Relaxed point defects in Cu2GaAlTe4 (I-4)

Each is one defect in a periodic cell, named by the atoms that it adds and removes. Nearby atoms may have rearranged, and its site needn't be the most stable one. Unless it was free, the lattice is the bulk crystal's, which may come from another functional.

One interstitial Li atom (Al12Cu24Ga12LiTe48, charge +1), relaxed in r2SCAN+rVV10:
97
Lattice="-9.0138 -9.0138 -5.9779 9.0138 -9.0138 -5.9779 6.0092 -6.0092 11.9557" pbc="T T T"
Te 1.439 -16.523 -10.463
Cu 0.008 -15.029 -8.961
Te -1.501 -16.463 -7.475
Te 1.505 -13.588 -7.467
Ga 5.929 -11.943 -6.06
Cu 3.004 -15.027 -5.97
Ga -5.976 -11.983 -6.017
Ga -0.009 -12.022 -5.98
Cu -3.004 -9.013 -5.975
Cu 2.976 -9.003 -5.968
Te 4.445 -19.532 -4.477
Te 1.557 -16.524 -4.477
Te -1.566 -13.525 -4.479
Te 4.462 -13.529 -4.476
Li 7.662 -13.481 -4.52
Te -4.437 -10.515 -4.475
Te 1.56 -10.527 -4.479
Te 7.558 -10.506 -4.495
Te -1.566 -7.513 -4.478
Te 4.445 -7.523 -4.481
Cu 2.973 -18.053 -2.998
Al -0.008 -15.026 -2.984
Cu -3 -12.023 -2.987
Cu 3.005 -12.025 -2.99
Cu 9.047 -11.993 -2.97
Al -6.013 -9.012 -3.004
Al -0.006 -9.022 -2.996
Al 5.991 -9.008 -2.961
Cu -3.013 -6.023 -2.987
Cu 3.01 -6.011 -2.994
Al 5.925 -15.107 -2.904
Te 1.484 -19.48 -1.491
Te -4.502 -13.461 -1.491
Te 1.497 -13.46 -1.502
Te 7.491 -13.479 -1.502
Te -1.496 -10.585 -1.499
Te 4.495 -10.581 -1.493
Te 10.529 -10.567 -1.485
Te -4.523 -7.452 -1.5
Te 1.511 -7.465 -1.511
Te -1.507 -4.562 -1.501
Te 4.512 -4.579 -1.499
Te 4.443 -16.644 -1.445
Cu 6.007 -18.054 0.018
Ga 2.971 -15.012 0.03
Ga 9.038 -15.04 0.008
Cu -6.001 -12.022 0.001
Cu -0.001 -12.025 0
Cu 5.997 -12.016 0
Ga -3.024 -9.029 -0.027
Ga 3 -9.02 0.021
Ga 9.005 -9.012 0.009
Cu 0.035 -6.05 -0.012
Cu 6.013 -6.012 0.001
Te 4.564 -19.542 1.513
Te 1.424 -16.534 1.512
Te 7.435 -16.519 1.486
Te -1.44 -13.52 1.498
Te 4.565 -13.521 1.499
Te 10.575 -13.509 1.495
Te 1.431 -10.524 1.503
Te 7.444 -10.524 1.495
Te -1.465 -7.514 1.518
Te 4.575 -7.512 1.498
Te 1.498 -4.507 1.497
Al 3.004 -18.028 2.993
Al 8.985 -18.044 2.965
Cu 0.002 -15.012 2.991
Cu 5.998 -15.026 2.99
Cu 12.026 -15.007 2.971
Al -3.001 -12.023 2.989
Al 3.005 -12.015 2.994
Al 9 -12.024 2.994
Cu 0.002 -9.021 2.998
Cu 6.01 -9.018 2.988
Al 3.03 -6.038 3.023
Te 10.459 -16.412 4.43
Te 4.499 -16.464 4.482
Te -1.506 -16.448 4.477
Te 1.511 -13.585 4.48
Te 7.496 -13.584 4.48
Te 13.522 -13.581 4.48
Te -1.507 -10.46 4.483
Te 4.504 -10.45 4.478
Te 1.51 -7.593 4.487
Te 7.511 -7.582 4.482
Cu -3 -15.016 5.972
Ga 0.007 -12.025 5.972
Ga 6 -12.014 5.977
Ga 12.017 -12.019 5.981
Cu 3.011 -9.024 5.987
Cu 9.009 -9.016 5.981
Ga 6.017 -6.016 5.983
Te 1.565 -10.52 7.479
Te 7.575 -10.522 7.475
Te 4.446 -7.518 7.48
Al 6.032 -9.003 8.956

One interstitial Li atom (Al12Cu24Ga12LiTe48, charge -1), relaxed in r2SCAN+rVV10:
97
Lattice="-9.0138 -9.0138 -5.9779 9.0138 -9.0138 -5.9779 6.0092 -6.0092 11.9557" pbc="T T T"
Te 1.453 -16.513 -10.477
Cu -0.013 -15.045 -8.978
Te 1.485 -13.605 -7.503
Te -1.503 -16.408 -7.403
Cu 2.979 -15.032 -5.987
Ga -6.004 -11.998 -6.003
Ga 0.034 -12.016 -5.988
Li 6.013 -9.316 -6.021
Cu -3.018 -14.974 -5.939
Ga 7.23 -13.157 -4.831
Te 4.442 -19.522 -4.5
Te 1.557 -16.523 -4.475
Te -1.547 -13.486 -4.469
Te 4.376 -13.479 -4.542
Te -4.446 -10.506 -4.494
Te 1.588 -10.493 -4.497
Te -1.558 -7.526 -4.514
Te 4.452 -7.536 -4.48
Te 7.685 -10.382 -4.333
Al 5.93 -14.949 -3.073
Cu 3.014 -18.015 -2.999
Al 0.008 -15.005 -2.989
Cu -3.008 -11.999 -2.992
Cu 2.988 -12.021 -2.995
Al -6.012 -9.007 -2.995
Al 0.014 -9.007 -3.014
Cu -3.024 -6.041 -3.045
Cu 2.983 -6.01 -2.996
Cu 9.075 -12.093 -2.918
Al 6.056 -8.984 -2.896
Te -1.566 -4.519 -1.618
Te 1.494 -19.461 -1.537
Te 4.515 -16.586 -1.516
Te -4.504 -13.451 -1.502
Te 7.492 -13.488 -1.456
Te 1.494 -13.45 -1.483
Te -1.49 -10.568 -1.514
Te 4.508 -10.589 -1.501
Te 10.552 -10.567 -1.467
Te -4.519 -7.439 -1.514
Te 1.487 -7.442 -1.495
Te 4.511 -4.566 -1.516
Cu 5.986 -23.988 -0.042
Ga 2.989 -20.995 -0.013
Cu 0.014 -18.018 -0.03
Cu 5.977 -18.044 -0.033
Ga 3.017 -15.03 -0.026
Ga 8.996 -15.037 0.027
Cu -0.004 -12.005 -0.002
Cu 6.001 -12.019 0.012
Ga -3.004 -9.007 -0.028
Ga 3.014 -9.007 -0.021
Ga 9.016 -9.016 0.019
Cu -0.086 -5.948 -0.047
Te 4.568 -19.543 1.49
Te 1.445 -16.528 1.483
Te 7.396 -16.547 1.46
Te -1.435 -13.529 1.48
Te 4.562 -13.524 1.499
Te 10.581 -13.538 1.5
Te 1.449 -10.508 1.491
Te 7.441 -10.521 1.503
Te -1.463 -7.536 1.49
Te 4.576 -7.511 1.502
Te 1.491 -4.529 1.477
Al 8.962 -18.026 2.939
Al -2.969 -11.984 2.926
Al 3.009 -18.024 2.973
Cu 11.917 -15.103 3.047
Cu -0.007 -15.039 2.979
Cu 6.013 -15.026 2.984
Al 3.004 -12.016 2.979
Al 9.007 -12.038 2.97
Cu -0.006 -9.016 2.98
Cu 6.009 -9.015 2.996
Al 3.021 -6.022 3.002
Te 13.512 -13.54 4.411
Te 10.506 -16.708 4.457
Te -1.529 -16.469 4.465
Te 4.51 -16.475 4.468
Te 1.502 -13.591 4.457
Te 7.538 -13.606 4.473
Te -1.509 -10.461 4.472
Te 4.499 -10.458 4.477
Te 1.494 -7.569 4.48
Te 7.517 -7.561 4.468
Cu 9.105 -15.104 5.873
Cu 3.006 -15.03 5.953
Ga 0.016 -12.02 5.965
Ga 6.026 -12.031 5.953
Cu 3.009 -9.002 5.976
Ga 5.992 -6.023 5.977
Cu 3.01 -3.024 5.996
Te 1.552 -10.513 7.446
Te 7.601 -10.515 7.426
Te 4.451 -7.507 7.488
Al 6.016 -9.07 8.949

One interstitial Li atom (Al12Cu24Ga12LiTe48, atomic moments summing to 0.6 μB), relaxed in r2SCAN+rVV10:
97
Lattice="-9.0138 -9.0138 -5.9779 9.0138 -9.0138 -5.9779 6.0092 -6.0092 11.9557" pbc="T T T"
Te 1.439 -16.507 -10.469
Cu 0.006 -15.037 -8.943
Te 1.514 -13.58 -7.471
Te -1.518 -16.444 -7.449
Ga 5.864 -11.89 -6.128
Cu 2.999 -15.03 -5.962
Ga -6.004 -11.984 -6.007
Ga -0.001 -12.024 -5.981
Cu -3.011 -9.027 -5.986
Cu 2.936 -8.98 -5.957
Li 7.569 -13.421 -4.57
Te 4.444 -19.534 -4.475
Te 1.54 -16.526 -4.481
Te -1.575 -13.512 -4.476
Te -4.45 -10.514 -4.475
Te 1.564 -10.535 -4.47
Te 7.585 -10.458 -4.466
Te -1.576 -7.529 -4.491
Te 4.434 -7.54 -4.468
Te 4.446 -13.587 -4.421
Cu 2.95 -18.065 -3.009
Al -0.02 -15.026 -2.989
Cu -3.01 -12.016 -2.981
Cu 2.998 -12.049 -2.981
Cu 9.027 -11.978 -2.964
Al -6.022 -8.998 -3.004
Al -0.008 -9.018 -2.998
Al 6.022 -9.014 -2.963
Cu -3.012 -6.028 -2.996
Cu 2.994 -6.018 -2.993
Al 5.876 -15.124 -2.889
Te 1.475 -19.499 -1.5
Te -4.506 -13.468 -1.487
Te 1.472 -13.467 -1.491
Te 7.473 -13.487 -1.518
Te -1.503 -10.579 -1.495
Te 4.505 -10.593 -1.512
Te 10.528 -10.555 -1.486
Te 1.5 -7.469 -1.497
Te -4.527 -7.444 -1.5
Te -1.462 -4.609 -1.538
Te 4.491 -4.577 -1.495
Te 4.42 -16.695 -1.427
Cu 5.98 -18.098 0.019
Ga 2.961 -15.031 0.017
Ga 9.008 -15.035 0.006
Cu -5.998 -12.006 -0.012
Cu -0.017 -12.028 0.009
Cu 5.992 -12.028 -0.013
Ga -3.024 -9.015 -0.018
Ga 3.01 -9.036 -0.001
Ga 8.988 -9.013 0.009
Cu 0.024 -6.041 0.008
Cu 5.995 -5.997 0.016
Te 4.545 -19.577 1.524
Te 1.411 -16.54 1.514
Te 7.388 -16.534 1.455
Te -1.453 -13.529 1.505
Te 4.548 -13.523 1.488
Te 10.561 -13.48 1.462
Te 1.426 -10.525 1.499
Te 7.424 -10.532 1.494
Te -1.48 -7.508 1.536
Te 4.561 -7.51 1.504
Te 1.47 -4.504 1.51
Cu 12.019 -14.976 2.93
Al 2.99 -18.042 2.988
Al 8.96 -17.999 2.953
Cu -0.012 -15.022 2.998
Cu 5.981 -15.034 2.977
Al -3.013 -12.031 2.999
Al 2.994 -12.018 2.989
Al 8.98 -12.038 2.989
Cu -0.004 -9.022 2.996
Cu 5.997 -9.023 2.989
Al 3.013 -6.038 3.024
Te 10.355 -16.297 4.328
Te -1.526 -16.456 4.477
Te 4.492 -16.481 4.473
Te 1.503 -13.588 4.48
Te 7.463 -13.584 4.476
Te 13.507 -13.591 4.479
Te -1.509 -10.468 4.483
Te 4.473 -10.438 4.478
Te 1.497 -7.59 4.495
Te 7.504 -7.587 4.477
Cu -2.998 -15.002 5.971
Ga 0.02 -12.009 5.986
Ga 5.981 -12.004 5.97
Ga 11.992 -12.044 5.983
Cu 2.998 -9.012 6
Cu 9.013 -9.019 5.965
Ga 6.008 -6.031 5.991
Te 1.56 -10.5 7.499
Te 7.588 -10.524 7.452
Te 4.448 -7.528 7.497
Al 6.032 -9.05 8.962

One interstitial Li atom (Al6Cu12Ga6LiTe24, atomic moments summing to 0.6 μB), relaxed in HSE06:
49
Lattice="9.0138 3.0046 5.9779 3.0046 9.0138 -5.9779 -3.0046 9.0138 5.9779" pbc="T T T"
Al 5.96 9.049 -3.063
Cu 3.015 12.035 -3.025
Cu 3.087 6.033 -2.931
Te 7.33 10.734 -1.703
Te 1.493 4.5 -1.535
Te 4.591 7.493 -1.474
Te 1.543 10.578 -1.49
Te 4.507 13.498 -1.517
Ga 8.897 9.203 -0.153
Cu 0.038 6.017 -0.037
Ga 3.037 9.012 -0.009
Cu 0.063 12.011 0.01
Cu 5.978 12.057 0.016
Ga 3.035 15.075 -0.042
Te 1.434 1.525 1.419
Te 4.542 4.574 1.423
Te 1.488 7.511 1.481
Te 4.582 10.495 1.503
Te 1.539 13.537 1.512
Te 7.503 13.491 1.51
Te 4.555 16.537 1.509
Te 7.55 7.457 1.558
Te 10.633 10.553 1.561
Al 3.019 6.014 2.982
Cu 0.04 9.026 2.968
Cu 6.05 8.981 2.988
Al 3.057 11.989 3.007
Al 9.074 12.025 3.014
Cu 6.04 15.014 2.973
Al 8.914 5.894 3.091
Te -1.495 7.567 4.439
Te 7.577 16.467 4.447
Te 7.433 4.354 4.532
Te 4.505 7.552 4.474
Te 1.544 10.466 4.479
Te 7.55 10.477 4.46
Te 4.536 13.559 4.469
Ga 5.993 6.001 5.979
Cu -2.988 8.981 5.958
Cu 3.035 9.013 5.995
Ga 0.034 12.016 5.964
Ga 6.043 12.011 5.959
Cu 3.097 15.051 5.977
Te 7.58 7.512 7.418
Li 7.609 16.64 7.391
Te 4.515 10.515 7.478
Te 7.544 13.539 7.505
Cu 2.985 12.059 8.839
Al 6.056 8.978 8.952

One interstitial Li atom (Al6Cu12Ga6LiTe24, charge -1), relaxed in HSE06:
49
Lattice="9.0138 3.0046 5.9779 3.0046 9.0138 -5.9779 -3.0046 9.0138 5.9779" pbc="T T T"
Al 5.914 9.052 -3.046
Cu 2.984 12.053 -3.02
Cu 3.031 5.964 -2.914
Te 1.43 4.54 -1.47
Te 4.512 7.493 -1.48
Te 7.484 10.321 -1.537
Te 4.525 13.499 -1.538
Te 1.505 10.665 -1.432
Li 8.996 11.724 -0.055
Cu 6.089 11.966 -0.139
Ga 3.009 15.06 -0.072
Ga 2.972 3.033 0.022
Ga 3.021 9.061 -0.02
Te 1.386 1.521 1.429
Te 7.381 7.543 1.446
Te 4.482 16.566 1.45
Te 4.528 4.538 1.474
Te 1.464 7.577 1.491
Te 4.562 10.566 1.471
Te 7.476 13.516 1.457
Te 1.506 13.57 1.478
Te 10.659 10.681 1.65
Al 8.937 6.104 2.876
Cu 5.948 15.033 2.903
Cu 5.851 2.96 3.035
Al 2.999 6.048 2.959
Cu 5.981 9.028 2.975
Cu -0.042 9.054 2.97
Al 3.007 12.031 2.967
Al 9.058 12.112 3.071
Te 7.456 16.538 4.329
Te 7.453 4.509 4.404
Te -1.551 7.561 4.431
Te 7.503 10.52 4.446
Te 4.494 13.576 4.443
Te 4.454 7.599 4.481
Te 1.473 10.523 4.458
Cu 8.95 3.051 5.894
Ga 6.002 6.077 5.948
Cu 2.969 9.072 5.978
Cu 9.017 9.096 5.966
Ga 5.977 12.022 5.96
Cu 2.997 15.011 5.962
Cu 8.928 15.142 5.95
Ga 7.213 16.942 7.102
Te 7.566 7.561 7.422
Te 7.505 13.536 7.44
Te 4.439 10.561 7.478
Al 5.98 8.997 8.919
